Relaxed structures from a DFT study of the aqueous equilibrium [Ru(H2O)6]³⁺ + C6H4NO2⁻ ⇌ [Ru(C6H4NO2)(H2O)4]²⁺ + 2 H2O; ligand, in any protonation state: picolinate

They can include metastable forms and fragments. Learned potentials proposed many of the starting structures.

A dissolved species (6 C, 12 H, 1 N, 6 O and 1 Ru atoms, charge +2, doublet), relaxed in B3LYP-D4 in a continuum of water:
26
pbc="F F F"
Ru 0.453 0.824 0.852
N -0.33 -0.533 -0.443
C -1.602 -0.617 -0.856
C -2.003 -1.604 -1.759
C -1.063 -2.516 -2.238
C 0.261 -2.42 -1.798
C 0.592 -1.417 -0.898
C 1.975 -1.226 -0.348
O 2.08 -0.239 0.514
O 2.92 -1.934 -0.667
H -2.307 0.111 -0.456
H -3.046 -1.644 -2.073
H -1.355 -3.295 -2.944
H 1.033 -3.11 -2.139
O 0.001 -0.374 2.442
O -1.257 1.956 1.25
O 1.437 2.131 2.227
O 0.919 2.052 -0.708
H 0.524 1.877 -1.581
H -1.85 2.167 0.508
H 2.396 1.976 2.283
H -0.233 0.071 3.276
H -0.62 -1.113 2.317
H -1.125 2.784 1.747
H 1.338 3.081 2.038
H 0.863 3.011 -0.546

A dissolved species (6 C, 12 H, 1 N, 6 O and 1 Ru atoms, charge +2, doublet), relaxed in B3LYP-D4 in a continuum of water:
26
pbc="F F F"
Ru -0.013 -0.605 -1.114
N 0.045 0.287 0.712
C 1.133 0.592 1.432
C 1.023 1.212 2.678
C -0.24 1.518 3.181
C -1.369 1.195 2.423
C -1.189 0.579 1.192
C -2.326 0.179 0.298
O -1.953 -0.411 -0.816
O -3.498 0.379 0.584
H 2.103 0.334 1.007
H 1.931 1.446 3.237
H -0.349 2.003 4.154
H -2.38 1.41 2.77
O -0.28 -1.574 -2.999
O 0.041 1.221 -2.022
O -0.069 -2.454 -0.25
O 2.032 -0.852 -1.451
H 0.276 -1.232 -3.721
H -1.194 -1.526 -3.327
H 0.313 2 -1.503
H 0.488 1.271 -2.886
H 0.359 -3.178 -0.742
H 0.181 -2.546 0.687
H 2.3 -1.107 -2.352
H 2.635 -0.141 -1.173

A dissolved species (6 C, 12 H, 1 N, 6 O and 1 Ru atoms, charge +2, doublet), relaxed in B3LYP-D4 in a continuum of water:
26
pbc="F F F"
Ru -0.732 -0.427 0.948
N 0.484 0.163 -0.569
C 1.807 0.365 -0.514
C 2.521 0.787 -1.637
C 1.843 1.001 -2.837
C 0.464 0.783 -2.885
C -0.185 0.361 -1.733
C -1.658 0.081 -1.67
O -2.077 -0.329 -0.493
O -2.401 0.217 -2.631
H 2.301 0.185 0.441
H 3.597 0.941 -1.555
H 2.381 1.333 -3.727
H -0.113 0.931 -3.799
O -2.157 -1.085 2.397
O -0.407 -2.393 0.507
O -1.084 1.524 1.428
O 0.67 -0.569 2.49
H -3.079 -0.981 2.102
H -2.107 -0.64 3.261
H 0.301 -2.627 -0.121
H -0.349 -3.008 1.26
H -1.192 1.732 2.374
H -0.523 2.217 1.037
H 0.319 -0.666 3.393
H 1.374 0.101 2.534

A dissolved species (6 C, 12 H, 1 N, 6 O and 1 Ru atoms, charge +2, doublet), relaxed in B3LYP-D4 in a continuum of water:
26
pbc="F F F"
Ru 0.145 1.218 -0.33
N -0.096 -0.719 0.236
C -0.145 -1.199 1.486
C -0.311 -2.563 1.73
C -0.428 -3.441 0.654
C -0.381 -2.931 -0.647
C -0.216 -1.563 -0.819
C -0.17 -0.902 -2.166
O -0.027 0.404 -2.119
O -0.263 -1.525 -3.214
H -0.051 -0.481 2.301
H -0.346 -2.917 2.761
H -0.556 -4.512 0.822
H -0.472 -3.573 -1.523
O 2.167 0.963 -0.409
O -1.872 1.519 -0.259
O 0.427 3.19 -1.107
O 0.323 2.126 1.543
H -2.436 0.847 0.163
H 2.717 1.728 -0.162
H 0.764 1.632 2.257
H 0.297 3.243 -2.07
H 2.561 0.171 0
H -0.158 3.868 -0.727
H 0.7 3.023 1.554
H -2.177 2.393 0.045

A dissolved species with 12 outer waters (6 C, 36 H, 1 N, 18 O and 1 Ru atoms, charge +2, doublet), relaxed in B3LYP-D4 in a continuum of water:
62
pbc="F F F"
Ru -0.656 0.474 0.34
N -0.207 1.452 2.072
C 0.918 2.117 2.366
C 1.102 2.723 3.609
C 0.093 2.639 4.567
C -1.082 1.953 4.25
C -1.199 1.375 2.992
C -2.432 0.639 2.552
O -2.39 0.185 1.323
O -3.4 0.49 3.289
H 1.684 2.166 1.595
H 2.034 3.254 3.808
H 0.215 3.103 5.548
H -1.906 1.862 4.958
O -1.242 -0.518 -1.458
O -1.446 2.208 -0.409
O 0.054 -1.215 1.183
O 1.13 0.838 -0.608
H -0.761 -1.343 -1.719
H -2.218 -0.661 -1.608
H -0.745 2.901 -0.57
H -2.019 2.135 -1.236
H 0.101 -2.088 0.691
H 0.846 -1.165 1.795
H 1.293 0.432 -1.503
H 1.989 0.688 -0.079
O -3.839 -0.573 -1.987
H -4.315 -0.774 -1.137
H -4.184 -1.186 -2.654
O 0.354 -2.494 -2.463
H 0.041 -2.937 -3.266
H 1 -1.81 -2.756
O 3.901 -1.731 -1.078
H 4.727 -1.892 -1.56
H 3.217 -1.647 -1.764
O 2.285 -1.258 2.573
H 2.334 -1.372 3.534
H 2.623 -2.099 2.157
O 0.734 3.678 -0.774
H 1.18 2.81 -0.845
H 0.842 4.093 -1.643
O 1.714 -0.187 -3.024
H 1.003 0.25 -3.553
H 2.56 0.092 -3.405
O 3.35 0.392 0.632
H 3.698 -0.319 0.048
H 3.077 -0.08 1.451
O -0.669 0.838 -3.86
H -1.055 0.308 -4.575
H -0.926 0.371 -3.032
O 2.995 -3.357 1.045
H 3.399 -2.862 0.299
H 2.095 -3.572 0.715
O -3.011 2.035 -2.52
H -2.36 1.884 -3.23
H -3.427 1.152 -2.388
O -4.796 -0.919 0.484
H -3.954 -0.579 0.865
H -4.857 -1.839 0.785
O 0.393 -3.537 0.009
H -0.285 -4.22 0.124
H 0.399 -3.303 -0.952
